Relaxed structures from a DFT study of SiH4 adsorbed on Ge(100)-(2×1), with one Cl on each dimer atom

They can include metastable forms and reference structures, such as a clean host or a free molecule. Learned potentials proposed many of the starting structures, and made any amorphous part.

A slab (Cl8Ge56H20Si), relaxed in r2SCAN+rVV10 with the first 32 atoms held:
85
Lattice="11.3135 0 0 0 11.3135 0 0 0 28" pbc="T T F"
H 3.676 0.848 5.005
H 9.331 0.846 5
H 4.809 1.98 5.005
H 10.467 1.982 5
H 0.846 3.675 5
H 6.505 3.676 5.005
H 1.982 4.811 5
H 7.637 4.809 5.005
H 3.675 6.503 5
H 9.333 6.505 5.005
H 4.811 7.639 5
H 10.465 7.637 5.005
H 0.848 9.333 5.005
H 6.503 9.331 5
H 1.98 10.465 5.005
H 7.639 10.467 5
Ge 2.828 0 5.937
Ge 8.485 0 5.937
Ge 0 2.828 5.937
Ge 5.657 2.828 5.937
Ge 2.828 5.657 5.937
Ge 8.485 5.657 5.937
Ge 0 8.485 5.937
Ge 5.657 8.485 5.937
Ge 1.414 1.414 7.351
Ge 7.071 1.414 7.351
Ge 4.243 4.243 7.351
Ge 9.899 4.243 7.351
Ge 1.414 7.071 7.351
Ge 7.071 7.071 7.351
Ge 4.243 9.899 7.351
Ge 9.899 9.899 7.351
Ge 11.294 0.019 8.757
Ge 2.809 2.848 8.757
Ge 8.504 2.809 8.757
Ge 0.019 5.637 8.757
Ge 5.637 5.676 8.757
Ge 2.848 8.466 8.757
Ge 8.466 8.505 8.757
Ge 5.676 11.294 8.758
Ge 4.242 1.414 10.094
Ge 7.07 4.242 10.093
Ge 9.899 7.071 10.093
Ge 1.414 9.899 10.094
Ge 9.899 1.414 10.242
Ge 1.415 4.242 10.242
Ge 4.242 7.071 10.242
Ge 7.071 9.899 10.242
Ge 2.828 -0.001 11.468
Ge 5.657 2.828 11.467
Ge 8.485 5.657 11.465
Ge 0 8.485 11.467
Ge 8.485 0 11.696
Ge 0.001 2.828 11.695
Ge 2.829 5.657 11.696
Ge 5.656 8.486 11.697
Ge 1.477 1.352 13.009
Ge 7.008 1.477 13.009
Ge 4.306 4.18 13.008
Ge 9.836 4.305 13.005
Ge 7.134 7.008 13.007
Ge 1.352 7.135 13.008
Ge 9.963 9.837 13.009
Ge 4.18 9.963 13.011
Ge 5.134 0.524 14.264
Ge 3.35 2.308 14.263
Ge 7.965 3.35 14.261
Ge 6.181 5.134 14.26
Ge 10.79 6.179 14.257
Ge 9.008 7.963 14.261
Ge 2.305 9.008 14.263
Ge 0.522 10.792 14.263
Cl 5.652 0.002 16.285
Cl 2.822 2.839 16.279
Cl 8.485 2.83 16.281
Cl 11.299 5.646 16.279
Cl 5.662 5.653 16.281
Cl 2.816 8.475 16.283
Cl 8.49 8.48 16.283
Cl 0.003 11.312 16.283
H 3.164 5.753 18.091
H 1.378 4.361 18.938
Si 2.191 5.574 19.193
H 1.302 6.758 19.265
H 2.916 5.419 20.476

A slab (Cl8Ge56H20Si), relaxed in r2SCAN+rVV10 with the first 32 atoms held:
85
Lattice="11.3135 0 0 0 11.3135 0 0 0 28" pbc="T T F"
H 3.676 0.848 5.005
H 9.331 0.846 5
H 4.809 1.98 5.005
H 10.467 1.982 5
H 0.846 3.675 5
H 6.505 3.676 5.005
H 1.982 4.811 5
H 7.637 4.809 5.005
H 3.675 6.503 5
H 9.333 6.505 5.005
H 4.811 7.639 5
H 10.465 7.637 5.005
H 0.848 9.333 5.005
H 6.503 9.331 5
H 1.98 10.465 5.005
H 7.639 10.467 5
Ge 2.828 0 5.937
Ge 8.485 0 5.937
Ge 0 2.828 5.937
Ge 5.657 2.828 5.937
Ge 2.828 5.657 5.937
Ge 8.485 5.657 5.937
Ge 0 8.485 5.937
Ge 5.657 8.485 5.937
Ge 1.414 1.414 7.351
Ge 7.071 1.414 7.351
Ge 4.243 4.243 7.351
Ge 9.899 4.243 7.351
Ge 1.414 7.071 7.351
Ge 7.071 7.071 7.351
Ge 4.243 9.899 7.351
Ge 9.899 9.899 7.351
Ge 11.294 0.02 8.757
Ge 2.809 2.848 8.757
Ge 8.505 2.809 8.757
Ge 0.019 5.638 8.758
Ge 5.638 5.676 8.757
Ge 2.848 8.466 8.757
Ge 8.466 8.504 8.758
Ge 5.676 11.294 8.757
Ge 4.242 1.414 10.092
Ge 7.071 4.243 10.093
Ge 9.899 7.071 10.094
Ge 1.414 9.9 10.092
Ge 9.9 1.415 10.243
Ge 1.414 4.242 10.242
Ge 4.243 7.071 10.242
Ge 7.071 9.899 10.242
Ge 2.828 0 11.466
Ge 5.657 2.827 11.465
Ge 8.485 5.656 11.469
Ge 0.001 8.486 11.465
Ge 8.485 0.001 11.696
Ge 0 2.828 11.698
Ge 2.828 5.657 11.695
Ge 5.657 8.485 11.697
Ge 1.478 1.351 13.009
Ge 7.008 1.478 13.007
Ge 4.305 4.178 13.005
Ge 9.836 4.306 13.012
Ge 7.135 7.009 13.01
Ge 1.351 7.135 13.006
Ge 9.964 9.837 13.006
Ge 4.18 9.963 13.008
Ge 5.136 0.522 14.262
Ge 3.352 2.306 14.261
Ge 7.962 3.35 14.264
Ge 6.176 5.135 14.259
Ge 10.793 6.18 14.263
Ge 9.009 7.966 14.263
Ge 2.307 9.007 14.262
Ge 0.523 10.791 14.261
Cl 5.653 -0.001 16.282
Cl 2.833 2.827 16.282
Cl 8.482 2.807 16.279
Cl 0.026 5.649 16.273
Cl 5.62 5.66 16.271
Cl 2.827 8.487 16.282
Cl 8.477 8.51 16.274
Cl 0.001 11.31 16.281
H 8.627 5.627 17.937
H 7.055 7.028 19.13
Si 7.815 5.756 19.168
H 6.87 4.618 19.262
H 8.708 5.754 20.351

A slab (Cl8Ge56H20Si), relaxed in r2SCAN+rVV10 with the first 32 atoms held:
85
Lattice="11.3135 0 0 0 11.3135 0 0 0 28" pbc="T T F"
H 3.676 0.848 5.005
H 9.331 0.846 5
H 4.809 1.98 5.005
H 10.467 1.982 5
H 0.846 3.675 5
H 6.505 3.676 5.005
H 1.982 4.811 5
H 7.637 4.809 5.005
H 3.675 6.503 5
H 9.333 6.505 5.005
H 4.811 7.639 5
H 10.465 7.637 5.005
H 0.848 9.333 5.005
H 6.503 9.331 5
H 1.98 10.465 5.005
H 7.639 10.467 5
Ge 2.828 0 5.937
Ge 8.485 0 5.937
Ge 0 2.828 5.937
Ge 5.657 2.828 5.937
Ge 2.828 5.657 5.937
Ge 8.485 5.657 5.937
Ge 0 8.485 5.937
Ge 5.657 8.485 5.937
Ge 1.414 1.414 7.351
Ge 7.071 1.414 7.351
Ge 4.243 4.243 7.351
Ge 9.899 4.243 7.351
Ge 1.414 7.071 7.351
Ge 7.071 7.071 7.351
Ge 4.243 9.899 7.351
Ge 9.899 9.899 7.351
Ge 11.294 0.019 8.757
Ge 2.809 2.848 8.757
Ge 8.504 2.809 8.757
Ge 0.019 5.638 8.758
Ge 5.637 5.677 8.757
Ge 2.848 8.466 8.757
Ge 8.465 8.505 8.758
Ge 5.676 11.294 8.757
Ge 4.242 1.414 10.093
Ge 7.071 4.244 10.093
Ge 9.899 7.072 10.094
Ge 1.414 9.899 10.093
Ge 9.899 1.414 10.242
Ge 1.414 4.243 10.242
Ge 4.243 7.072 10.242
Ge 7.07 9.899 10.243
Ge 2.828 0 11.468
Ge 5.656 2.829 11.466
Ge 8.483 5.658 11.468
Ge -0.001 8.486 11.467
Ge 8.485 0 11.696
Ge -0.001 2.829 11.695
Ge 2.828 5.658 11.695
Ge 5.656 8.485 11.698
Ge 1.476 1.352 13.008
Ge 7.007 1.477 13.006
Ge 4.305 4.181 13.007
Ge 9.836 4.306 13.008
Ge 7.133 7.009 13.012
Ge 1.352 7.135 13.008
Ge 9.961 9.837 13.01
Ge 4.179 9.962 13.011
Ge 5.133 0.526 14.26
Ge 3.349 2.308 14.26
Ge 7.962 3.349 14.26
Ge 6.178 5.132 14.262
Ge 10.792 6.18 14.26
Ge 9.009 7.962 14.263
Ge 2.305 9.008 14.263
Ge 0.521 10.792 14.262
Cl 0.001 0.001 16.282
Cl 5.653 0.011 16.282
Cl 2.827 2.828 16.28
Cl 8.484 2.824 16.278
Cl 5.654 5.632 16.288
Cl 0.005 5.661 16.279
Cl 2.827 8.486 16.283
Cl 8.491 8.473 16.287
H 5.688 8.675 17.905
H 6.915 7.057 19.219
Si 5.756 7.981 19.212
H 4.506 7.211 19.428
H 5.914 8.982 20.295
